Relaxed structures from a DFT study of an adatom of Sn on free-standing monolayer SnS (puckered)

They can include metastable forms and reference structures, such as a clean host or a free molecule. Learned potentials proposed many of the starting structures, and made any amorphous part.

A slab (S50Sn51, charge -2), relaxed in HSE06:
101
Lattice="19.8228 0 0 0 22.1929 0 0 0 19" pbc="T T F"
Sn 7.903 8.847 6.989
Sn 11.873 8.878 6.985
Sn 15.86 8.87 7.032
Sn 11.857 13.195 6.956
Sn 7.909 13.256 7.005
Sn 3.988 8.845 7.062
Sn 0.028 8.881 7.091
Sn 15.841 4.461 7.217
Sn 0.021 13.379 7.228
Sn 3.908 13.399 7.203
Sn 15.864 13.354 7.167
Sn 7.946 4.289 7.281
Sn 4.043 4.381 7.28
Sn 11.865 4.362 7.254
Sn 0.048 4.459 7.261
S 9.87 11.398 7.263
S 13.891 7.138 7.425
S 9.884 7.151 7.413
S 13.903 11.536 7.359
S 5.834 11.619 7.399
Sn 7.938 17.717 7.375
Sn 11.88 17.688 7.427
Sn 15.877 0.085 7.523
S 1.998 7.13 7.494
S 5.934 7.082 7.467
S 17.867 7.148 7.474
S 1.997 11.58 7.495
S 17.883 11.607 7.468
S 9.879 15.947 7.535
S 13.78 15.809 7.606
S 5.994 15.949 7.599
Sn 15.775 17.557 7.555
Sn 3.988 17.789 7.626
Sn 0.159 22.131 7.555
S 17.846 2.807 7.716
Sn 12.06 22.04 7.707
Sn 7.951 22.098 7.685
S 5.97 2.606 7.823
S 9.937 2.597 7.784
S 13.864 2.734 7.772
S 2.038 2.76 7.819
S 17.859 15.911 7.779
Sn 19.683 17.902 7.753
S 1.876 16.186 7.91
Sn 3.852 22.058 7.874
S 10 20.406 8.034
S 17.885 20.686 8.058
S 5.913 20.413 8.156
S 14.129 20.417 8.213
S 1.857 20.425 8.558
S 7.869 9.378 9.474
S 11.892 9.357 9.472
S 15.86 9.386 9.527
S 7.98 13.533 9.495
S 11.783 13.493 9.452
S 3.982 9.348 9.559
S 0.011 9.369 9.596
S 4.004 5.038 9.749
S 7.967 5.027 9.717
S 0.015 5.09 9.738
S 11.873 5.079 9.701
S 15.849 5.087 9.693
S 15.812 13.63 9.693
S 3.932 13.795 9.743
Sn 9.889 11.202 9.83
S 0.042 13.643 9.758
S 0.014 0.979 9.916
Sn 5.965 11.129 9.922
Sn 13.833 11.131 9.896
S 11.889 17.871 9.934
S 8.024 18.006 9.936
S 15.908 0.778 10.001
Sn 2.024 6.816 10.036
Sn 6.005 6.801 10.01
Sn 9.906 6.831 9.966
Sn 17.833 6.832 10.018
Sn 13.844 6.851 9.97
Sn 1.998 11.096 10
Sn 17.828 11.131 9.978
Sn 9.928 15.277 10.025
S 7.979 0.542 10.149
S 11.958 0.58 10.143
Sn 5.954 15.527 10.148
S 15.635 17.441 10.078
S 4.286 17.736 10.127
Sn 13.814 15.433 10.176
S 3.979 0.692 10.275
Sn 9.955 2.289 10.341
Sn 13.86 2.415 10.324
Sn 17.786 2.619 10.301
Sn 1.945 15.416 10.326
Sn 17.787 15.39 10.287
S 19.297 18.159 10.28
Sn 6.034 2.339 10.385
Sn 2.114 2.584 10.382
Sn 10.084 19.607 10.466
Sn 17.575 20.28 10.528
Sn 6.031 19.6 10.578
Sn 14.596 19.755 10.661
Sn 1.538 19.685 11.04
Sn 19.521 21.798 12.044

A slab (S50Sn51, charge -2), relaxed in HSE06:
101
Lattice="19.8228 0 0 0 22.1929 0 0 0 19" pbc="T T F"
Sn 15.775 4.904 7.278
Sn 15.896 9.039 7.441
Sn 11.84 13.28 7.434
Sn 0.137 8.975 7.493
Sn 11.769 9.099 7.48
Sn 0.033 13.415 7.504
Sn 15.873 13.391 7.474
Sn 3.889 13.482 7.505
Sn 7.798 13.475 7.48
Sn 7.876 17.579 7.49
Sn 11.805 4.668 7.586
Sn 3.983 8.846 7.609
Sn 7.799 8.96 7.579
Sn 11.834 17.742 7.588
Sn 15.84 17.738 7.594
Sn 15.605 22.03 7.551
S 17.59 3.102 7.662
Sn 0.03 4.515 7.728
Sn 3.804 17.996 7.652
Sn 19.698 17.965 7.719
S 9.963 11.501 7.834
S 13.915 11.616 7.817
S 17.878 11.675 7.834
S 6.071 15.703 7.843
Sn 11.784 21.995 7.82
Sn 3.929 22.075 7.847
Sn 7.895 22.182 7.818
S 13.904 3.176 7.875
Sn 3.919 4.289 7.919
Sn 8.028 4.337 7.912
S 17.952 7.324 7.87
S 13.876 7.389 7.871
S 1.973 11.652 7.901
S 5.815 11.743 7.884
S 9.92 15.918 7.894
S 13.863 16.012 7.885
S 5.926 7.099 8.046
S 2.014 7.15 8.031
S 9.795 7.338 7.986
S 17.851 16.034 7.956
S 1.83 16.245 7.979
S 13.788 20.192 7.97
S 9.803 20.298 7.98
S 5.953 20.401 8.067
S 2.187 20.15 8.225
S 17.651 20.564 8.238
S 6 2.661 8.289
S 10.154 2.725 8.309
Sn 19.49 0.312 8.442
S 1.88 2.614 8.388
S 15.896 5.491 9.823
S 15.394 0.546 9.974
Sn 17.541 2.027 9.969
S 11.942 9.448 9.994
S 0.031 9.496 9.998
S 15.914 9.511 9.951
S 8.059 13.603 10.005
S 11.918 13.745 9.952
S 15.851 13.802 9.996
S 19.815 13.837 10.021
S 3.837 13.939 10.021
S 7.911 17.986 9.986
S 11.902 5.324 10.083
S 3.949 9.458 10.085
S 7.81 9.566 10.065
S 4.229 17.834 10.135
S 15.818 18.042 10.122
S 11.847 18.132 10.121
S 19.74 5.06 10.21
S 8.002 0.314 10.31
Sn 13.756 2.607 10.333
S 7.976 5.049 10.346
Sn 13.871 11.213 10.348
S 19.65 18.335 10.276
S 11.747 21.989 10.342
S 4.062 0.36 10.377
S 3.949 4.977 10.367
Sn 17.949 7.01 10.431
Sn 13.775 7.179 10.416
Sn 2.001 11.23 10.416
Sn 17.882 11.243 10.36
Sn 5.858 11.291 10.414
Sn 9.798 11.336 10.364
Sn 9.884 15.442 10.411
Sn 13.848 15.521 10.399
Sn 5.897 15.689 10.389
Sn 9.862 6.927 10.52
Sn 17.811 15.545 10.457
Sn 1.92 15.639 10.472
Sn 13.8 19.854 10.523
Sn 1.959 6.717 10.567
Sn 5.942 6.733 10.583
Sn 6.053 19.729 10.55
Sn 9.884 19.982 10.555
Sn 17.608 19.892 10.703
Sn 6.135 2.004 10.771
Sn 10.753 2.191 10.753
Sn 1.957 19.945 10.769
Sn 2.079 1.971 10.89
S 0.441 22.063 10.856
Sn 16.036 3.828 11.722

A slab (S50Sn51, charge -2), relaxed in HSE06:
101
Lattice="19.8228 0 0 0 22.1929 0 0 0 19" pbc="T T F"
Sn 17.451 19.464 6.852
Sn 19.449 17.453 7.909
Sn 12.237 17.45 8.248
Sn 15.051 18.567 8.151
Sn 3.915 17.317 8.491
Sn 4.017 0.158 8.639
Sn 0.127 0.377 8.617
Sn 7.994 17.383 8.561
Sn 7.882 0.138 8.673
Sn 11.782 0.305 8.674
Sn 15.876 0.507 8.683
Sn 15.83 13.172 8.723
S 17.928 15.456 8.713
S 1.982 20.69 8.739
Sn 19.769 13.355 8.754
S 9.91 20.65 8.839
Sn 11.872 13.268 8.87
S 13.672 15.391 8.88
S 5.944 20.549 8.871
S 17.831 20.911 8.941
Sn 0.046 4.661 9.015
Sn 15.864 4.67 9.015
Sn 3.958 13.161 9.006
S 13.969 20.853 8.995
Sn 3.999 4.646 9.069
Sn 7.919 4.632 9.094
Sn 11.868 4.641 9.052
Sn 15.852 8.937 9.073
Sn 0.037 8.966 9.102
Sn 7.928 13.078 9.062
S 2.211 15.455 9.056
S 9.815 15.643 9.114
S 5.972 15.784 9.136
Sn 11.858 8.935 9.158
Sn 3.995 8.972 9.215
S 9.916 2.825 9.308
S 2 2.857 9.291
S 5.954 2.862 9.335
S 13.883 2.887 9.301
S 17.86 2.917 9.289
Sn 7.919 8.95 9.253
S 17.853 11.487 9.294
S 13.825 11.456 9.356
S 1.991 7.192 9.543
S 13.87 7.178 9.505
S 17.85 7.194 9.468
S 2.066 11.397 9.471
S 5.949 7.12 9.612
S 9.93 7.141 9.595
S 9.827 11.34 9.583
S 5.999 11.304 9.659
S 19.679 18.21 10.385
S 15.782 18.308 10.588
S 12.024 18.256 10.693
S 3.873 18.212 10.884
S 7.971 18.237 10.97
Sn 1.808 19.85 11.14
S 3.956 0.418 11.203
S 7.92 0.417 11.234
S 0.008 0.516 11.176
S 11.918 0.485 11.216
S 15.87 13.793 11.204
Sn 17.862 15.597 11.237
S 15.895 0.6 11.251
S 0.003 13.765 11.298
Sn 17.826 19.788 11.27
Sn 5.903 19.9 11.334
Sn 10.004 19.898 11.279
S 11.84 13.702 11.415
Sn 13.838 15.496 11.402
Sn 13.897 19.934 11.427
S 4.04 13.698 11.54
S -0.001 4.941 11.557
S 3.936 4.892 11.619
S 7.958 4.869 11.647
S 11.926 4.893 11.596
S 15.875 4.938 11.559
S 15.871 9.404 11.578
S 19.793 9.395 11.62
S 7.895 13.751 11.552
Sn 2.027 15.462 11.563
Sn 9.892 15.501 11.631
Sn 2.006 2.155 11.743
S 11.936 9.353 11.69
Sn 5.947 15.51 11.7
Sn 5.93 2.104 11.766
Sn 9.892 2.136 11.76
Sn 13.879 2.239 11.769
Sn 17.893 2.253 11.759
S 7.955 9.185 11.817
S 3.952 9.266 11.772
Sn 17.839 11.212 11.828
Sn 13.889 11.171 11.882
Sn 1.993 6.659 12.031
Sn 13.881 6.657 11.998
Sn 17.858 6.692 11.965
Sn 1.989 11.106 11.969
Sn 5.95 6.607 12.087
Sn 9.917 6.618 12.077
Sn 5.968 10.968 12.148
Sn 9.908 11.025 12.078

A slab (S50Sn51, charge +2), relaxed in rev-vdW-DF2:
101
Lattice="20.2639 0 0 0 21.2164 0 0 0 19" pbc="T T F"
Sn 0.052 4.389 7.322
Sn 16.161 4.389 7.319
Sn 0.02 8.591 7.3
Sn 16.192 8.591 7.301
Sn 0.019 12.779 7.315
Sn 16.193 12.779 7.316
Sn 0.041 16.97 7.335
Sn 16.171 16.971 7.335
Sn 4.058 0.09 7.441
Sn 8.106 0.059 7.435
Sn 12.155 0.09 7.44
Sn 4.075 4.308 7.41
Sn 8.107 4.284 7.418
Sn 12.139 4.307 7.41
Sn 4.085 8.544 7.358
Sn 8.106 8.525 7.382
Sn 12.127 8.543 7.357
Sn 4.078 12.783 7.36
Sn 8.106 12.782 7.405
Sn 12.134 12.781 7.36
Sn 8.107 17.042 7.42
Sn 4.081 17.057 7.42
Sn 12.13 17.057 7.42
Sn 16.22 0.113 7.456
Sn 20.255 0.112 7.456
S 18.238 2.596 7.721
S 18.238 6.803 7.698
S 2.051 10.985 7.741
S 14.161 10.983 7.741
S 18.238 10.994 7.708
S 18.238 15.214 7.732
S 18.238 19.48 7.662
S 2.003 2.53 7.837
S 6.071 2.497 7.842
S 10.142 2.498 7.843
S 14.21 2.53 7.837
S 6.086 6.727 7.803
S 10.125 6.725 7.802
S 2.029 6.751 7.762
S 14.183 6.751 7.762
S 6.078 10.968 7.793
S 10.133 10.968 7.793
S 2.045 15.229 7.783
S 6.087 15.239 7.803
S 10.125 15.238 7.803
S 14.167 15.229 7.783
S 1.994 19.515 7.804
S 6.067 19.497 7.845
S 10.145 19.497 7.846
S 14.218 19.515 7.804
S 16.257 4.728 9.913
S 20.22 4.728 9.914
S 4.032 8.849 9.946
S 12.179 8.846 9.945
S 16.219 8.899 9.883
S 20.258 8.9 9.882
S 0.011 13.078 9.898
S 4.054 13.096 9.948
S 12.158 13.095 9.947
S 16.201 13.077 9.898
S 16.219 17.311 9.944
S 20.256 17.312 9.945
S 4.007 0.416 10.032
S 8.106 0.385 10.019
S 12.204 0.417 10.031
S 8.105 4.617 9.999
S 4.039 4.662 9.99
S 12.174 4.662 9.99
S 8.106 8.861 9.967
S 8.106 13.088 9.988
S 8.105 17.349 10.006
S 4.036 17.367 9.997
S 12.177 17.368 9.996
S 16.215 0.446 10.061
S 20.261 0.447 10.061
Sn 18.237 18.848 10.089
Sn 18.236 2.937 10.238
Sn 2.132 6.593 10.336
Sn 14.08 6.594 10.336
Sn 18.237 6.719 10.28
Sn 2.033 10.709 10.317
Sn 14.178 10.708 10.318
Sn 18.238 10.736 10.291
Sn 18.237 14.838 10.309
Sn 6.1 2.178 10.415
Sn 10.112 2.177 10.416
Sn 2.099 2.331 10.416
Sn 14.111 2.332 10.415
Sn 6.112 6.434 10.382
Sn 10.098 6.434 10.382
Sn 6.096 10.665 10.366
Sn 10.116 10.663 10.365
Sn 2.057 14.862 10.353
Sn 6.087 14.908 10.374
Sn 10.126 14.908 10.373
Sn 14.155 14.861 10.352
Sn 6.084 19.139 10.415
Sn 10.127 19.138 10.415
Sn 2.063 19.221 10.372
Sn 14.149 19.222 10.372
Sn 18.237 0.115 11.7

A slab (S50Sn51, charge +1, net moment 1 μB), relaxed in rev-vdW-DF2:
101
Lattice="20.2639 0 0 0 21.2164 0 0 0 19" pbc="T T F"
Sn 20.243 0.084 7.121
Sn 4.065 4.333 7.13
Sn 4.067 8.539 7.145
Sn 20.259 8.539 7.139
Sn 20.256 12.744 7.14
Sn 20.236 16.948 7.104
Sn 8.127 0.063 7.176
Sn 12.173 0.057 7.198
Sn 16.215 0.097 7.23
Sn 4.108 0.176 7.177
Sn 0.006 4.332 7.183
Sn 8.122 4.301 7.166
Sn 12.156 4.291 7.182
Sn 16.198 4.308 7.159
Sn 8.115 8.539 7.16
Sn 12.151 8.53 7.165
Sn 16.194 8.542 7.158
Sn 4.063 12.763 7.155
Sn 8.114 12.784 7.179
Sn 12.149 12.8 7.188
Sn 16.189 12.772 7.16
Sn 4.065 17.013 7.177
Sn 12.156 17.048 7.201
Sn 16.194 17.037 7.21
Sn 8.112 17.074 7.212
S 2.046 2.548 7.539
S 2.032 6.746 7.539
S 18.222 6.754 7.544
S 2.032 10.974 7.537
S 18.222 10.97 7.54
S 2.039 15.21 7.534
S 1.976 19.544 7.468
S 6.077 2.499 7.556
S 10.13 2.486 7.576
S 14.188 2.497 7.586
S 18.235 2.527 7.616
S 6.097 6.748 7.551
S 10.135 6.728 7.56
S 14.169 6.731 7.563
S 6.1 10.98 7.554
S 10.127 11.005 7.574
S 14.161 10.992 7.564
S 14.195 15.249 7.581
S 18.223 15.211 7.552
S 6.055 15.272 7.593
S 10.122 15.263 7.587
S 6.061 19.505 7.565
S 10.14 19.476 7.594
S 14.208 19.487 7.604
S 18.29 19.513 7.551
S 4.033 0.41 9.747
S 20.242 0.62 9.725
S 4.062 4.647 9.711
S 8.103 4.617 9.737
S 16.209 4.646 9.732
S -0.001 8.856 9.713
S 4.06 8.861 9.718
S 8.116 8.859 9.736
S 12.151 8.858 9.741
S 16.194 8.865 9.732
S 4.06 13.082 9.73
S 16.208 13.093 9.738
S 20.258 13.071 9.714
S 0.017 17.303 9.685
S 8.092 0.375 9.756
S 12.159 0.383 9.773
S 16.23 0.406 9.81
S 12.149 4.614 9.757
S 0 4.664 9.754
S 8.096 13.125 9.758
S 12.153 13.128 9.762
S 3.995 17.407 9.788
S 8.082 17.393 9.784
S 12.168 17.356 9.778
S 16.238 17.352 9.795
Sn 2.015 18.974 9.896
Sn 6.083 2.2 10.133
Sn 10.136 2.186 10.148
Sn 2.124 2.342 10.142
Sn 6.099 6.437 10.124
Sn 10.122 6.417 10.135
Sn 14.154 6.437 10.135
Sn 2.032 6.466 10.117
Sn 18.24 6.476 10.12
Sn 6.084 10.649 10.126
Sn 10.135 10.65 10.144
Sn 2.031 10.65 10.112
Sn 14.173 10.661 10.135
Sn 18.227 10.653 10.114
Sn 2.01 14.839 10.108
Sn 18.223 14.857 10.123
Sn 18.242 19.156 10.122
Sn 6.126 19.27 10.137
Sn 14.158 2.185 10.161
Sn 18.095 2.368 10.193
Sn 6.094 14.863 10.153
Sn 10.141 14.927 10.154
Sn 14.186 14.909 10.151
Sn 10.14 19.154 10.168
Sn 14.186 19.156 10.171
Sn 0.715 20.666 11.896

A slab (S50Sn51), relaxed in rev-vdW-DF2:
101
Lattice="20.2639 0 0 0 21.2164 0 0 0 19" pbc="T T F"
Sn 18.718 18.571 7.092
Sn 16.429 16.88 8.286
Sn 12.162 0.072 8.705
Sn 16.11 0.32 8.689
Sn 12.198 16.883 8.662
Sn 4.064 0.107 8.823
Sn 8.133 0.076 8.793
Sn 0.15 0.31 8.754
Sn 0.008 12.678 8.781
Sn 4.073 12.738 8.838
Sn 8.119 12.734 8.848
Sn 16.176 12.702 8.762
Sn 12.174 12.813 8.819
Sn 8.111 17.016 8.751
Sn 4.086 17.14 8.772
Sn 8.102 4.339 8.899
Sn 0.051 4.385 8.893
Sn 4.107 4.368 8.914
Sn 12.128 4.355 8.855
Sn 16.231 4.399 8.863
Sn 0.023 8.536 8.897
Sn 4.081 8.524 8.926
Sn 16.204 8.541 8.874
Sn 8.121 8.572 8.926
Sn 12.129 8.574 8.89
Sn 20.226 16.866 8.905
S 14.236 19.559 8.92
S 18.325 15.045 9.019
S 13.99 14.92 9.089
S 10.116 15.193 9.137
S 1.989 15.291 9.092
S 6.047 15.264 9.144
S 2.015 19.536 9.141
S 10.144 19.481 9.082
S 10.125 2.532 9.211
S 14.185 2.568 9.206
S 18.264 2.607 9.203
S 14.172 10.942 9.22
S 18.244 10.926 9.209
S 6.079 19.494 9.157
S 18.333 19.927 9.215
S 6.094 2.523 9.26
S 2.079 2.585 9.32
S 2.05 6.749 9.328
S 6.08 6.729 9.348
S 18.249 6.747 9.283
S 10.119 6.756 9.303
S 14.16 6.768 9.268
S 2.063 10.932 9.262
S 10.026 10.893 9.308
S 6.056 10.98 9.284
S 16.367 17.391 10.855
S 12.238 17.343 11.201
S 12.199 0.333 11.292
S 16.217 0.429 11.271
S 16.192 13.087 11.313
S 20.253 13.131 11.336
S 4.025 17.401 11.339
S 8.128 17.356 11.313
S 20.181 17.41 11.346
S 8.134 0.343 11.371
S 4.056 0.356 11.407
S 0.06 0.462 11.388
S 12.155 4.617 11.432
S 16.2 4.644 11.44
S 16.208 8.868 11.44
S 12.084 13.033 11.425
S 4.014 13.176 11.382
S 8.08 13.165 11.402
S 0.009 4.636 11.474
S 4.077 4.622 11.495
S 8.126 4.597 11.484
S 8.045 8.834 11.51
S 0 8.875 11.464
S 4.053 8.873 11.5
S 12.144 8.884 11.463
Sn 14.311 19.103 11.458
Sn 14.105 14.857 11.64
Sn 18.164 14.9 11.631
Sn 10.214 19.136 11.643
Sn 2.008 14.935 11.699
Sn 10.111 14.921 11.724
Sn 6.069 14.989 11.718
Sn 18.175 19.14 11.716
Sn 6.105 19.159 11.727
Sn 2.038 19.276 11.701
Sn 10.18 2.125 11.761
Sn 6.118 2.155 11.808
Sn 14.186 2.155 11.764
Sn 18.272 2.202 11.761
Sn 14.175 6.425 11.832
Sn 2.026 10.669 11.834
Sn 14.165 10.671 11.8
Sn 18.23 10.671 11.79
Sn 2.065 2.211 11.883
Sn 2.06 6.405 11.891
Sn 6.117 6.417 11.908
Sn 10.135 6.4 11.864
Sn 18.236 6.428 11.852
Sn 6.073 10.653 11.861
Sn 10.104 10.668 11.861

A slab (S50Sn51, charge -1, net moment 1 μB), relaxed in r2SCAN+rVV10:
101
Lattice="19.7938 0 0 0 21.7673 0 0 0 19" pbc="T T F"
Sn 17.529 19.029 6.968
Sn 15.046 18.124 8.242
Sn 12.173 17.132 8.304
Sn 19.635 17.125 8.423
Sn 11.768 0.26 8.63
Sn 7.988 17.172 8.604
Sn 3.944 17.253 8.62
Sn 4.004 0.075 8.678
Sn 7.886 0.079 8.66
Sn 0.161 0.327 8.662
Sn 15.853 0.521 8.683
Sn 15.813 12.932 8.717
Sn 11.86 13.02 8.794
Sn 19.753 13.056 8.814
Sn 0.06 4.539 8.937
Sn 11.85 4.526 8.917
Sn 15.857 4.571 8.926
Sn 3.948 12.931 8.933
Sn 7.925 12.937 8.94
S 13.669 15.097 8.946
S 17.894 15.305 8.908
S 1.969 20.165 8.933
S 9.912 20.163 8.903
Sn 3.996 4.504 8.961
Sn 7.9 4.492 8.95
Sn 0.033 8.772 9.008
Sn 11.841 8.782 9.003
Sn 15.836 8.756 8.967
S 5.947 20.066 9.002
S 13.966 20.425 9.032
S 17.832 20.47 9.043
Sn 3.978 8.75 9.067
Sn 7.905 8.772 9.068
S 9.83 15.395 9.137
S 2.042 15.484 9.11
S 5.932 15.581 9.159
S 2 2.73 9.307
S 5.944 2.724 9.295
S 9.905 2.715 9.259
S 13.869 2.788 9.272
S 17.842 2.808 9.299
S 13.825 11.219 9.316
S 17.843 11.244 9.328
S 13.843 7.024 9.419
S 17.833 7.012 9.428
S 2.021 11.212 9.447
S 5.925 6.948 9.503
S 1.988 7.001 9.487
S 9.886 7.003 9.468
S 9.777 11.142 9.478
S 5.916 11.198 9.518
S 15.769 17.911 10.685
S 12.006 17.872 10.77
S 19.676 17.882 10.866
S 3.914 17.889 11.092
S 7.982 17.86 11.066
S 3.965 0.388 11.237
S 7.935 0.393 11.219
S 0.007 0.487 11.225
S 11.909 0.457 11.178
S 15.826 13.464 11.221
S 15.867 0.58 11.251
S 11.798 13.367 11.363
S 0.011 13.488 11.351
S 3.966 13.527 11.44
Sn 17.792 15.26 11.443
Sn 10.007 19.537 11.384
Sn 17.719 19.502 11.447
Sn 1.892 19.597 11.423
S 0.011 4.813 11.486
S 3.948 4.757 11.517
S 7.943 4.755 11.505
S 11.883 4.802 11.464
S 15.836 4.83 11.475
S 11.878 9.156 11.544
S 15.839 9.165 11.492
S 19.782 9.159 11.546
S 7.863 13.489 11.459
Sn 13.791 15.171 11.479
Sn 5.961 19.568 11.512
Sn 13.867 19.569 11.493
S 7.877 9.041 11.631
S 3.951 9.073 11.622
Sn 9.897 2.122 11.748
Sn 9.879 15.201 11.667
Sn 1.969 15.262 11.66
Sn 5.929 15.28 11.72
Sn 2.015 2.142 11.795
Sn 5.951 2.095 11.769
Sn 13.848 2.22 11.77
Sn 17.863 2.239 11.801
Sn 13.845 6.557 11.934
Sn 17.832 6.559 11.944
Sn 13.849 10.934 11.859
Sn 17.807 10.937 11.867
Sn 2.008 6.516 11.996
Sn 5.947 6.488 12.005
Sn 9.888 6.512 11.974
Sn 5.928 10.81 12.032
Sn 1.983 10.875 11.959
Sn 9.864 10.852 11.986

A slab (S50Sn51, charge -1, net moment 1 μB), relaxed in rev-vdW-DF2:
101
Lattice="20.2639 0 0 0 21.2164 0 0 0 19" pbc="T T F"
Sn 17.905 18.477 6.967
Sn 15.4 17.572 8.282
Sn 12.403 16.806 8.405
Sn 20.159 16.802 8.528
Sn 0.147 0.317 8.719
Sn 12.049 0.287 8.711
Sn 16.216 0.51 8.712
Sn 16.179 12.666 8.738
Sn 8.168 16.888 8.689
Sn 4.058 16.952 8.702
Sn 4.078 0.095 8.774
Sn 8.089 0.098 8.762
Sn 12.137 12.702 8.809
Sn 20.202 12.774 8.81
Sn 4.04 12.699 8.921
Sn 8.129 12.703 8.931
S 18.338 14.922 8.902
Sn 0.061 4.447 8.979
Sn 4.091 4.411 9.012
Sn 8.069 4.405 9.006
Sn 12.122 4.44 8.973
Sn 16.238 4.474 8.971
Sn 0.04 8.588 9.017
Sn 12.117 8.575 9.018
Sn 16.211 8.563 8.983
S 13.985 14.714 8.97
S 2.018 19.557 8.981
S 10.149 19.572 8.957
Sn 4.07 8.585 9.074
Sn 8.088 8.585 9.079
S 10.096 15.038 9.11
S 2.086 15.084 9.07
S 6.088 15.185 9.138
S 6.083 19.485 9.061
S 14.286 19.881 9.079
S 18.245 19.897 9.063
S 2.046 2.577 9.322
S 6.078 2.568 9.305
S 10.127 2.571 9.283
S 14.19 2.656 9.287
S 18.282 2.674 9.308
S 14.162 10.863 9.28
S 18.249 10.899 9.281
S 14.163 6.771 9.401
S 18.268 6.772 9.405
S 10.001 10.81 9.438
S 2.097 10.879 9.385
S 6.075 10.903 9.449
S 6.06 6.693 9.491
S 10.11 6.748 9.454
S 2.051 6.773 9.466
S 16.135 17.387 10.766
S 12.304 17.378 10.927
S 20.131 17.384 11.039
S 4.012 17.361 11.238
S 8.17 17.352 11.219
S 12.189 0.38 11.291
S 20.259 0.378 11.317
S 16.247 0.493 11.323
S 16.195 13.089 11.277
S 4.048 0.306 11.365
S 8.123 0.313 11.353
S 12.085 12.995 11.409
S 0.004 13.102 11.387
S 16.217 8.87 11.546
S 8.086 13.138 11.488
S 4.058 13.163 11.472
Sn 14.123 14.854 11.531
Sn 18.212 14.928 11.469
Sn 10.241 19.111 11.49
Sn 18.103 19.053 11.528
Sn 1.936 19.162 11.526
S 0.026 4.64 11.562
S 4.034 4.563 11.602
S 8.124 4.563 11.595
S 12.157 4.619 11.554
S 16.219 4.653 11.553
S 12.151 8.873 11.593
S 20.262 8.895 11.588
Sn 6.093 19.124 11.616
Sn 14.223 19.139 11.583
S 4.07 8.827 11.664
S 8.056 8.776 11.673
Sn 2.017 14.933 11.659
Sn 10.127 14.896 11.679
Sn 6.077 14.971 11.728
Sn 6.083 2.095 11.829
Sn 10.129 2.122 11.82
Sn 14.192 2.188 11.825
Sn 18.279 2.189 11.848
Sn 2.038 2.128 11.854
Sn 2.036 10.677 11.936
Sn 14.176 10.688 11.858
Sn 18.235 10.707 11.857
Sn 2.061 6.395 12.015
Sn 6.078 6.381 12.033
Sn 10.112 6.384 12.002
Sn 14.179 6.428 11.957
Sn 18.263 6.438 11.961
Sn 6.081 10.623 12.002
Sn 10.104 10.644 11.984

A slab (S50Sn51, charge -2), relaxed in rev-vdW-DF2:
101
Lattice="20.2639 0 0 0 21.2164 0 0 0 19" pbc="T T F"
Sn 17.827 18.617 6.837
Sn 19.888 16.681 7.942
Sn 15.405 17.636 8.14
Sn 12.465 16.758 8.334
Sn 0.127 0.357 8.644
Sn 4.026 16.788 8.618
Sn 4.084 0.112 8.725
Sn 12.047 0.304 8.729
Sn 16.206 0.536 8.684
Sn 16.169 12.632 8.733
Sn 8.175 16.828 8.68
Sn 8.078 0.105 8.771
Sn 20.188 12.77 8.763
S 18.242 14.755 8.78
S 2.02 19.611 8.795
Sn 12.134 12.674 8.883
S 10.144 19.585 8.929
Sn 0.055 4.482 9.039
Sn 16.213 4.492 9.046
Sn 4.02 12.71 8.982
Sn 8.127 12.654 9.041
S 14.005 14.68 8.958
S 6.084 19.49 8.995
S 14.279 19.889 9.036
S 18.199 19.979 8.971
Sn 4.096 4.442 9.093
Sn 8.074 4.438 9.128
Sn 12.111 4.471 9.09
Sn 0.042 8.6 9.103
Sn 16.197 8.57 9.084
S 2.217 14.866 9.076
S 10.076 14.978 9.134
Sn 4.082 8.631 9.204
Sn 8.075 8.603 9.246
Sn 12.104 8.576 9.166
S 6.111 15.12 9.157
S 2.052 2.613 9.329
S 18.268 2.709 9.322
S 18.251 10.862 9.314
S 6.084 2.591 9.365
S 10.121 2.586 9.357
S 14.169 2.679 9.359
S 14.121 10.821 9.394
S 14.151 6.772 9.534
S 18.259 6.781 9.49
S 2.11 10.847 9.471
S 6.074 6.707 9.644
S 10.113 6.73 9.633
S 2.065 6.782 9.565
S 6.132 10.82 9.633
S 10.023 10.8 9.596
S 20.093 17.316 10.477
S 16.143 17.37 10.621
S 12.325 17.36 10.846
S 3.974 17.338 11.12
S 20.255 0.361 11.244
S 8.163 17.348 11.189
S 4.018 0.256 11.322
S 12.196 0.343 11.308
S 16.242 0.458 11.316
S 16.214 13.095 11.265
S 20.253 13.116 11.337
Sn 18.235 14.975 11.346
Sn 18.184 18.932 11.35
Sn 1.818 19.029 11.285
S 8.111 0.272 11.366
Sn 10.256 19.08 11.447
S 12.114 13.036 11.47
Sn 14.158 14.878 11.515
Sn 6.045 19.098 11.537
Sn 14.265 19.102 11.525
S 0.021 4.627 11.624
S 16.223 4.633 11.632
S 16.225 8.885 11.644
S 4.098 13.111 11.563
S 8.09 13.153 11.589
Sn 2.033 14.9 11.62
S 4.031 4.545 11.688
S 8.115 4.525 11.726
S 12.165 4.586 11.678
S 12.158 8.865 11.75
S 20.256 8.897 11.673
Sn 10.143 14.917 11.698
Sn 2.02 2.067 11.839
Sn 18.272 2.137 11.842
S 4.056 8.827 11.804
Sn 6.075 14.957 11.755
Sn 6.049 2.027 11.86
Sn 10.124 2.071 11.869
Sn 14.206 2.139 11.876
S 8.1 8.749 11.853
Sn 18.239 10.74 11.891
Sn 18.265 6.422 12.036
Sn 2.034 10.679 12.014
Sn 14.183 10.693 11.959
Sn 2.054 6.376 12.098
Sn 14.178 6.388 12.075
Sn 10.112 10.615 12.134
Sn 6.072 6.333 12.163
Sn 10.107 6.345 12.159
Sn 6.09 10.603 12.162
